Relaxed crystal structures

K4PtIn2 (P-3m1), relaxed in r2SCAN+rVV10:
{"group": "P-3m1", "cell": {"a": 4.638, "c": 18.246}, "sites": [["Pt", "1a", 0, 0, 0], ["In", "2d", "1/3", "2/3", 0.0373], ["K", "2c", 0, 0, 0.1766], ["K", "2d", "1/3", "2/3", 0.3937]]}

CsIn2Te4 (I422), relaxed in r2SCAN+rVV10:
{"group": "I422", "cell": {"a": 9.018, "c": 7.228}, "sites": [["Cs", "2a", 0, 0, 0], ["In", "4c", 0, 0.5, 0], ["Te", "8j", 0.1687, 0.6687, 0.25]]}

CsIn2Te4 (C2/m), relaxed in r2SCAN+rVV10:
{"group": "C2/m", "cell": {"a": 12.533, "b": 7.386, "c": 12.815, "beta": 113.13}, "sites": [["Cs", "4g", 0, 0.2449, 0], ["In", "8j", 0.3551, 0.2587, 0.2722], ["Te", "4i", 0.2921, 0, 0.0957], ["Te", "4i", 0.3797, 0, 0.4511], ["Te", "4i", 0.0376, 0, 0.3007], ["Te", "4i", 0.6827, 0, 0.268]]}

CsIn2Te4 (C2/m), relaxed in r2SCAN+rVV10:
{"group": "C2/m", "cell": {"a": 16.837, "b": 4.46, "c": 15.929, "beta": 96.82}, "sites": [["Cs", "4i", 0.3707, 0, 0.2206], ["In", "4i", 0.1841, 0, 0.4228], ["In", "4i", 0.0979, 0, 0.1804], ["Te", "4i", 0.788, 0, 0.397], ["Te", "4i", 0.0361, 0, 0.3381], ["Te", "4i", 0.6914, 0, 0.1481], ["Te", "4i", 0.9574, 0, 0.0673]]}

CsIn2Te4 (P-1), relaxed in r2SCAN+rVV10:
{"group": "P-1", "cell": {"a": 8.152, "b": 7.247, "c": 10.369, "alpha": 76.02, "beta": 88.31, "gamma": 104.72}, "sites": [["Cs", "2i", 0.2373, 0.7859, 0.4278], ["In", "2i", 0.7753, 0.1144, 0.1921], ["In", "2i", 0.7763, 0.6008, 0.1887], ["Te", "2i", 0.7334, 0.7712, 0.3989], ["Te", "2i", 0.8276, 0.9491, -0.0301], ["Te", "2i", 0.0481, 0.4306, 0.2094], ["Te", "2i", 0.5026, 0.2802, 0.1862]]}

CsIn2Te4 (P-1), relaxed in r2SCAN+rVV10:
{"group": "P-1", "cell": {"a": 9.311, "b": 7.147, "c": 11.332, "alpha": 83.63, "beta": 58.48, "gamma": 81.21}, "sites": [["Cs", "1d", 0.5, 0, 0], ["Cs", "1b", 0, 0, 0.5], ["In", "2i", 0.2064, 0.2723, 0.7602], ["In", "2i", 0.2091, 0.7384, 0.7553], ["Te", "2i", 0.4929, 0.9734, 0.6244], ["Te", "2i", 0.9526, 1.0398, 0.848], ["Te", "2i", 0.2639, 0.4671, 0.9295], ["Te", "2i", 0.226, 0.5335, 0.5534]]}

RbIn2Te4 (P-1), relaxed in r2SCAN+rVV10:
{"group": "P-1", "cell": {"a": 8.079, "b": 7.224, "c": 10.256, "alpha": 76.34, "beta": 85.96, "gamma": 105.19}, "sites": [["Rb", "2i", 0.2201, 0.7924, 0.4228], ["In", "2i", 0.7677, 0.1137, 0.1966], ["In", "2i", 0.7651, 0.5993, 0.1956], ["Te", "2i", 0.7109, 0.7683, 0.4083], ["Te", "2i", 0.8266, 0.9483, 0.9711], ["Te", "2i", 0.0418, 0.4351, 0.2149], ["Te", "2i", 0.4922, 0.2767, 0.1857]]}

RbIn2Te4 (C2/m), relaxed in r2SCAN+rVV10:
{"group": "C2/m", "cell": {"a": 12.186, "b": 7.319, "c": 12.636, "beta": 112.77}, "sites": [["Rb", "4g", 0, 0.2429, 0], ["In", "8j", 0.3513, 0.2568, 0.266], ["Te", "4i", 0.287, 0, 0.0852], ["Te", "4i", 0.3761, 0, 0.4489], ["Te", "4i", 0.0382, 0, 0.2927], ["Te", "4i", 0.673, 0, 0.2599]]}

RbIn2Te4 (Cmce), relaxed in r2SCAN+rVV10:
{"group": "Cmce", "cell": {"a": 7.32, "b": 12.192, "c": 23.33}, "sites": [["Rb", "8e", 0.25, 0.3015, 0.25], ["In", "16g", 0.2568, 0.0545, 0.1171], ["Te", "8f", 0, 0.0494, 0.2075], ["Te", "8f", 0, 0.103, 0.0258], ["Te", "8f", 0, 0.3782, 0.1044], ["Te", "8f", 0, 0.7303, 0.1193]]}
